Relaxed crystal structures

Ho2HfPt9 (P4/mmm), relaxed in r2SCAN:
{"group": "P4/mmm", "cell": {"a": 4.054, "c": 12.155}, "sites": [["Ho", "2g", 0, 0, 0.3325], ["Hf", "1a", 0, 0, 0], ["Pt", "1c", 0.5, 0.5, 0], ["Pt", "2e", 0, 0.5, 0.5], ["Pt", "2h", 0.5, 0.5, 0.3295], ["Pt", "4i", 0, 0.5, 0.1597]]}

CaHfPt (P4/nmm), relaxed in r2SCAN:
{"group": "P4/nmm", "origin": 2, "cell": {"a": 4.632, "c": 7.025}, "sites": [["Ca", "2c", 0.25, 0.25, 0.3726], ["Hf", "2a", 0.75, 0.25, 0], ["Pt", "2c", 0.25, 0.25, 0.8122]]}

MgHf3Pt2 (Pmc21), relaxed in r2SCAN:
{"group": "Pmc2_1", "cell": {"a": 4.511, "b": 8.08, "c": 6.575}, "sites": [["Mg", "2a", 0, 0.0698, 0], ["Hf", "2a", 0, 0.3202, 0.3714], ["Hf", "2b", 0.5, 0.1664, 0.6819], ["Hf", "2b", 0.5, 0.4305, 0.0391], ["Pt", "2a", 0, 0.356, 0.7699], ["Pt", "2b", 0.5, 0.1583, 0.2799]]}

MgHf3Pt2 (Fd-3m), relaxed in r2SCAN:
{"group": "Fd-3m", "origin": 2, "cell": {"a": 12.232}, "sites": [["Mg", "16c", 0, 0, 0], ["Hf", "48f", 0.434, 0.125, 0.125], ["Pt", "32e", 0.2202, 0.2202, 0.2202]]}

HfZr2Pt9 (P4/mmm), relaxed in r2SCAN:
{"group": "P4/mmm", "cell": {"a": 4.017, "c": 12.051}, "sites": [["Zr", "2g", 0, 0, 0.3331], ["Hf", "1a", 0, 0, 0], ["Pt", "1c", 0.5, 0.5, 0], ["Pt", "2e", 0, 0.5, 0.5], ["Pt", "2h", 0.5, 0.5, 0.3328], ["Pt", "4i", 0, 0.5, 0.1657]]}

Pt2HfSi (Cmcm), relaxed in PBEsol:
{"group": "Cmcm", "cell": {"a": 3.824, "b": 9.571, "c": 6.857}, "sites": [["Pt", "8f", 0, 0.1387, 0.0481], ["Hf", "4c", 0, 0.442, 0.25], ["Si", "4c", 0, 0.7255, 0.25]]}
